Relaxed point defects in SbAs3Te6 (P21/m)

Each is one defect in a periodic cell, named by the atoms that it adds and removes. Nearby atoms may have rearranged, and its site needn't be the most stable one. Unless it was free, the lattice is the bulk crystal's, which may come from another functional.

One interstitial Ni atom (As18NiSb6Te36, charge +2), relaxed in r2SCAN+rVV10:
61
Lattice="12.1358 0 -0.0988 0 12.2386 0 -3.7099 0 12.6733" pbc="T T T"
Te 10.424 3.056 0.072
Te 10.426 7.121 0.091
Te 10.418 11.216 0.097
As 7.557 3.064 0.591
As 7.552 7.099 0.738
As 7.547 11.275 0.742
Ni 3.691 9.2 1.023
Te 4.831 3.08 1.279
Te 4.861 7.003 1.476
Te 4.84 11.412 1.468
As 10.587 1.053 1.88
As 10.583 5.075 1.876
As 10.583 9.177 1.909
Te 8.083 1.009 2.68
Te 8.073 5.069 2.663
Te 8.071 9.148 2.698
Te 2.368 9.174 3.224
Te 2.071 0.987 3.585
Te 2.058 5.084 3.578
As 3.772 7.098 4.521
As 3.802 11.206 4.521
Te -1.254 2.98 4.588
As 3.669 3.041 4.584
Te -1.3 7.089 4.606
Te -1.243 11.113 4.591
Te 5.832 1.075 5.523
Te 5.841 5.091 5.508
Te 5.849 9.187 5.494
Sb 0.367 0.949 5.907
Sb 0.348 5.051 5.907
Sb -0.21 9.108 6.284
Sb 8.08 11.336 6.547
Sb 8.086 7.095 6.575
Sb 8.168 3.105 6.687
Te 2.658 7.181 6.928
Te 2.698 11.148 6.917
Te 2.634 3.043 6.997
As 4.694 1.015 7.886
As 4.703 5.16 7.881
As 4.719 9.2 7.871
Te 9.581 9.239 7.97
Te -2.348 1.054 8.061
Te -2.313 5.175 8.074
Te 6.369 3.08 8.928
Te 6.387 7.144 8.904
Te 6.404 11.226 8.89
Te 0.409 3.089 9.925
Te 0.345 7.215 9.995
Te 0.338 11.201 9.986
As -2.137 3.062 10.58
As -2.196 7.073 10.684
As -2.196 11.294 10.693
Te 3.572 5.08 11.347
Te 3.595 9.165 11.343
Te 3.576 0.984 11.351
As 0.998 9.195 11.683
As 0.875 1.088 12.023
As 0.875 5.038 12.033
Te -2.083 1.057 12.454
Te -2.084 5.083 12.451
Te -2.179 9.19 12.511

One interstitial Ni atom (As18NiSb6Te36, charge +4), relaxed in r2SCAN+rVV10:
61
Lattice="12.1358 0 -0.0988 0 12.2386 0 -3.7099 0 12.6733" pbc="T T T"
Te 10.517 3.117 0.136
Te 10.435 7.209 0.145
Te 10.753 11.302 0.218
As 7.388 11.189 0.5
As 7.576 3.116 0.642
As 7.517 7.104 0.678
Te 4.872 3.099 1.263
Te 4.806 7.143 1.265
Te 4.851 11.231 1.271
As 10.609 5.156 1.922
As 10.669 1.14 1.974
As 10.61 9.161 2.03
Ni 9.032 11.092 2.16
Te 8.084 5.081 2.717
Te 8.099 1.166 2.777
Te 8.021 8.933 2.942
Te 2.019 0.962 3.526
Te 2.031 9.236 3.498
Te 1.972 5.073 3.6
Te 10.315 11.199 4.446
As 3.645 3.07 4.571
As 3.621 7.08 4.573
As 3.729 11.194 4.585
Te -1.363 3.08 4.663
Te -1.318 7.101 4.65
Te 5.805 1.044 5.557
Te 5.604 5.102 5.574
Te 5.786 9.163 5.571
Sb 0.334 1.062 5.832
Sb 0.315 9.185 5.774
Sb 0.271 5.104 5.983
Sb 8.179 3.095 6.712
Sb 8.216 7.174 6.671
Sb 8.038 11.249 6.754
Te 2.453 7.281 6.941
Te 2.488 2.981 6.952
Te 2.722 11.259 7.023
As 4.678 1.023 7.933
Te 9.759 1.047 7.959
Te 9.761 9.23 7.965
As 4.708 9.273 7.997
Te -2.305 5.151 8.101
As 4.838 5.16 8.085
Te 6.387 3.133 9.007
Te 6.435 7.166 8.991
Te 6.278 11.265 9.092
Te 0.479 3.065 9.912
Te 0.416 7.175 9.903
Te 0.412 11.234 9.897
As -2.069 3.094 10.622
As -2.128 7.152 10.622
As -2.098 11.249 10.65
Te 3.691 0.982 11.414
Te 3.606 5.148 11.353
Te 3.626 9.141 11.399
As 0.88 5.137 11.941
As 0.83 9.146 11.946
As 0.895 1.084 11.954
Te -1.939 1.071 12.43
Te -2.002 5.12 12.437
Te -1.989 9.189 12.43

One interstitial Ni atom (As18NiSb6Te36), loosely relaxed in r2SCAN+rVV10:
61
Lattice="12.1358 0 -0.0988 0 12.2386 0 -3.7099 0 12.6733" pbc="T T T"
Te 10.527 3.047 0.19
Te 10.578 7.091 0.197
Te 10.576 11.245 0.22
As 7.597 3.063 0.574
As 7.599 7.142 0.578
As 7.603 11.23 0.591
Te 4.866 3.094 1.199
Te 4.891 7.166 1.183
Te 4.888 11.242 1.197
As 10.549 1.02 2.028
As 10.549 5.082 2.007
As 10.58 9.159 1.986
Te 7.975 1.023 2.616
Te 7.983 5.078 2.62
Te 8.032 9.164 2.648
Te 2.099 9.13 3.43
Te 1.964 1.01 3.636
Te 1.975 5.058 3.632
Ni -0.251 9.106 4.088
Te 10.77 3.007 4.532
As 3.669 3.01 4.594
Te 10.683 7.019 4.589
As 3.639 7.124 4.561
As 3.603 11.148 4.554
Te 10.708 11.217 4.582
Te 5.781 1.036 5.539
Te 5.819 5.115 5.532
Te 5.734 9.193 5.512
Sb 0.227 0.958 5.982
Sb 0.241 5.047 5.973
Sb 0.224 9.085 6.499
Sb 8.122 3.114 6.556
Sb 8.043 7.183 6.625
Sb 8.028 11.295 6.629
Te 2.691 3.038 7.024
Te 2.605 7.101 6.979
Te 2.528 11.15 6.952
As 4.734 5.079 7.94
As 4.705 9.184 7.94
As 4.752 1.094 7.959
Te 9.662 1.08 7.969
Te 9.667 5.16 7.959
Te 9.632 9.261 7.989
Te 6.405 3.053 8.93
Te 6.342 7.159 8.973
Te 6.361 11.183 8.98
Te 0.421 3.086 9.84
Te 0.416 7.164 9.833
Te 0.444 11.261 9.85
As -2.077 3.059 10.633
As -2.09 7.138 10.624
As -2.068 11.241 10.611
Te 3.666 1.004 11.265
Te 3.661 5.097 11.255
Te 3.67 9.166 11.269
As 0.953 1.036 11.899
As 0.95 5.081 11.884
As 0.96 9.185 11.884
Te -1.942 1.029 12.437
Te -1.948 5.118 12.432
Te -1.958 9.201 12.407

One interstitial Ni atom (As18NiSb6Te36, charge +1, atomic moments summing to 0.7 μB), relaxed in r2SCAN+rVV10:
61
Lattice="12.1358 0 -0.0988 0 12.2386 0 -3.7099 0 12.6733" pbc="T T T"
Te 10.533 3.056 0.211
Te 10.589 7.112 0.208
Te 10.589 11.233 0.223
As 7.594 3.059 0.589
As 7.596 7.137 0.58
As 7.601 11.226 0.593
Te 4.868 3.091 1.193
Te 4.896 7.166 1.18
Te 4.892 11.243 1.191
As 10.541 1.025 2.041
As 10.55 5.088 2.023
As 10.545 9.165 1.982
Te 7.973 1.022 2.634
Te 7.989 5.083 2.639
Te 8.004 9.161 2.657
Te 2.094 9.116 3.408
Te 1.948 1.004 3.633
Te 1.971 5.049 3.61
Ni -0.26 9.146 4.075
Te 10.766 3.009 4.537
As 3.648 7.101 4.544
As 3.597 11.154 4.536
As 3.655 3.014 4.578
Te 10.729 7.029 4.587
Te 10.727 11.243 4.588
Te 5.759 1.024 5.547
Te 5.792 5.091 5.531
Te 5.727 9.179 5.519
Sb 0.245 0.995 6.011
Sb 0.257 5.038 5.974
Sb 0.222 9.109 6.506
Sb 8.129 3.1 6.572
Sb 8.038 7.162 6.63
Sb 8.008 11.28 6.642
Te 2.538 11.154 6.944
Te 2.672 3.047 7.014
Te 2.596 7.115 6.957
As 4.729 5.081 7.949
Te 9.695 5.152 7.944
As 4.689 9.179 7.943
As 4.735 1.093 7.968
Te 9.662 1.063 7.964
Te 9.625 9.238 7.973
Te 6.391 3.065 8.935
Te 6.341 7.156 8.976
Te 6.34 11.201 8.979
Te 0.435 3.084 9.835
Te 0.428 7.165 9.828
Te 0.441 11.258 9.839
As -2.067 3.065 10.618
As -2.078 7.141 10.616
As -2.067 11.243 10.617
Te 3.678 1.004 11.283
Te 3.674 5.092 11.265
Te 3.676 9.169 11.276
As 0.961 1.036 11.894
As 0.96 5.082 11.88
As 0.971 9.184 11.88
Te -1.938 1.026 12.426
Te -1.94 5.114 12.42
Te -1.946 9.192 12.401

One interstitial Ni atom (As18NiSb6Te36, charge +3, atomic moments summing to 0.7 μB), relaxed in r2SCAN+rVV10:
61
Lattice="12.1358 0 -0.0988 0 12.2386 0 -3.7099 0 12.6733" pbc="T T T"
Te 10.413 3.065 0.072
Te 10.4 7.11 0.096
Te 10.402 11.215 0.111
As 7.549 3.059 0.594
As 7.549 7.085 0.704
As 7.564 11.276 0.718
Ni 3.74 9.21 1.025
Te 4.828 3.079 1.275
Te 4.833 6.97 1.471
Te 4.834 11.438 1.475
As 10.59 1.074 1.885
As 10.567 5.071 1.883
As 10.566 9.165 1.929
Te 8.083 1.012 2.671
Te 8.048 5.067 2.653
Te 8.054 9.142 2.689
Te 2.391 9.177 3.213
Te 2.065 0.984 3.584
Te 2.053 5.088 3.581
As 3.773 7.073 4.521
As 3.802 11.229 4.528
Te -1.263 2.975 4.592
As 3.659 3.034 4.585
Te -1.318 7.075 4.599
Te -1.252 11.11 4.578
Te 5.829 1.081 5.525
Te 5.834 5.08 5.533
Te 5.873 9.19 5.503
Sb 0.357 0.941 5.903
Sb 0.341 5.05 5.9
Sb -0.227 9.1 6.265
Sb 8.069 7.099 6.584
Sb 8.073 11.332 6.555
Sb 8.169 3.105 6.731
Te 2.664 7.185 6.921
Te 2.702 11.145 6.92
Te 2.631 3.043 6.997
As 4.684 1.021 7.886
As 4.685 5.164 7.897
As 4.742 9.213 7.882
Te 9.584 9.239 7.966
Te -2.327 1.04 8.075
Te -2.306 5.181 8.089
Te 6.354 3.08 8.944
Te 6.389 7.14 8.918
Te 6.41 11.244 8.901
Te 0.405 3.08 9.928
Te 0.374 7.227 9.99
Te 0.346 11.206 9.974
As -2.152 3.071 10.573
As -2.17 7.078 10.682
As -2.189 11.293 10.698
Te 3.573 0.983 11.344
Te 3.575 5.076 11.334
Te 3.629 9.172 11.318
As 1.039 9.212 11.658
As 0.883 1.097 12.022
As 0.883 5.023 12.017
Te -2.076 5.085 12.444
Te -2.093 1.062 12.45
Te -2.165 9.181 12.518
